Relaxed structures: GaSb/In0.5625Al0.4375Sb on InAs0.5Sb0.5(001)

Each layer is strained to the substrate's lattice, and an alloy is one quasirandom cell.

Bulk In0.5625Al0.4375Sb, strained in its (001) plane (7 Al, 9 In and 16 Sb atoms), relaxed in r2SCAN+rVV10:
32
Lattice="8.9194 0 0 0 8.9194 0 0 0 12.8384" pbc="T T T"
Al 4.493 4.489 0.844
In 4.492 8.888 0.844
In 8.89 4.49 0.853
In 8.886 8.884 0.85
Sb 2.316 4.555 2.386
Sb 6.605 4.462 2.486
Sb 2.23 8.823 2.504
Sb 6.687 0.002 2.603
In 2.24 2.27 4.033
Al 6.675 2.272 4.037
Al 2.243 6.645 4.032
Al 6.677 6.651 4.034
Sb -0.001 6.592 5.52
Sb 4.46 6.605 5.542
Sb 4.553 2.315 5.638
Sb 8.824 2.323 5.617
Al 4.487 4.492 7.177
Al 8.891 4.49 7.174
In 4.49 8.891 7.175
In 8.886 8.889 7.173
Sb 2.231 4.465 8.629
Sb 6.688 4.555 8.726
Sb 2.238 0.003 8.806
Sb 6.678 8.826 8.904
In 2.252 2.287 10.409
In 6.672 2.278 10.405
In 2.249 6.64 10.413
Al 6.672 6.639 10.408
Sb 4.557 6.592 12.037
Sb 8.825 6.675 11.959
Sb 0.002 2.238 12.059
Sb 4.463 2.324 12.136

A superlattice of the two layers (11 Al, 24 Ga, 13 In and 48 Sb atoms), relaxed in r2SCAN:
96
Lattice="8.9194 0 0 0 8.9194 0 0 0 37.0432" pbc="T T T"
Ga 4.471 4.476 0.701
Ga 8.907 4.476 0.69
Ga 4.471 8.905 0.698
Ga 8.907 8.906 0.665
Sb 2.222 0 2.156
Sb 2.227 4.462 2.166
Sb 6.692 4.478 2.194
Sb 6.696 8.904 2.184
Ga 2.226 2.23 3.65
Ga 6.693 2.23 3.655
Ga 2.226 6.692 3.654
Ga 6.693 6.692 3.685
Sb 0.002 2.23 5.144
Sb 4.458 2.229 5.139
Sb 0.007 6.692 5.156
Sb 4.453 6.693 5.15
Ga 0.004 0.003 6.634
Ga 4.457 0.003 6.634
Ga 0.004 4.458 6.633
Ga 4.457 4.458 6.632
Sb 2.23 0.002 8.12
Sb 6.691 0 8.115
Sb 2.229 4.458 8.121
Sb 6.692 4.46 8.117
Ga 2.228 2.228 9.603
Ga 6.693 2.228 9.602
Ga 2.228 6.691 9.604
Ga 6.692 6.691 9.603
Sb 0.002 2.223 11.092
Sb 4.459 2.229 11.078
Sb 0.001 6.695 11.097
Sb 4.46 6.69 11.084
Ga 0.002 0.002 12.597
Ga 4.459 0.003 12.563
Ga 0.002 4.456 12.569
Ga 4.458 4.456 12.561
Sb 6.687 4.45 14.039
Sb 2.251 0.002 14.073
Sb 6.67 0.007 14.062
Sb 2.234 4.456 14.051
Ga 2.249 6.68 15.544
Ga 6.67 6.679 15.515
Ga 2.251 2.238 15.557
Ga 6.671 2.238 15.551
Sb 8.918 2.218 16.995
Sb 4.477 6.617 17.044
Sb 8.903 6.698 16.964
Sb 4.463 2.301 17.077
Al 4.478 4.473 18.642
In 8.899 4.471 18.649
In 4.48 8.907 18.691
In 8.896 8.905 18.691
Sb 2.314 4.538 20.203
Sb 6.604 4.459 20.275
Sb 6.688 0.004 20.426
Sb 2.228 8.84 20.353
Al 2.242 6.639 21.842
Al 6.677 6.644 21.84
In 2.241 2.278 21.877
Al 6.675 2.279 21.851
Sb 8.916 6.587 23.33
Sb 8.816 2.325 23.44
Sb 4.462 6.598 23.351
Sb 4.562 2.317 23.463
Al 4.489 4.493 24.995
Al 8.888 4.491 24.991
In 4.492 8.884 24.989
In 8.883 8.883 24.987
Sb 2.23 4.466 26.441
Sb 6.688 4.558 26.542
Sb 2.237 0.003 26.623
Sb 6.678 8.826 26.724
In 2.252 2.292 28.227
In 6.673 2.285 28.224
In 2.248 6.636 28.229
Al 6.672 6.636 28.224
Sb 8.823 6.663 29.776
Sb 0.001 2.246 29.882
Sb 4.559 6.581 29.853
Sb 4.464 2.333 29.957
Al 4.495 4.492 31.52
In 8.886 4.492 31.533
In 4.494 8.885 31.483
In 8.882 8.879 31.491
Sb 2.319 4.566 33.068
Sb 2.231 8.812 33.128
Sb 6.602 4.465 33.183
Sb 6.685 8.918 33.242
In 2.244 2.245 34.661
Al 6.672 2.246 34.705
Al 2.246 6.672 34.703
Al 6.674 6.677 34.712
Sb 0.001 6.677 36.198
Sb 4.459 6.693 36.233
Sb 4.531 2.228 36.294
Sb 8.846 2.244 36.259
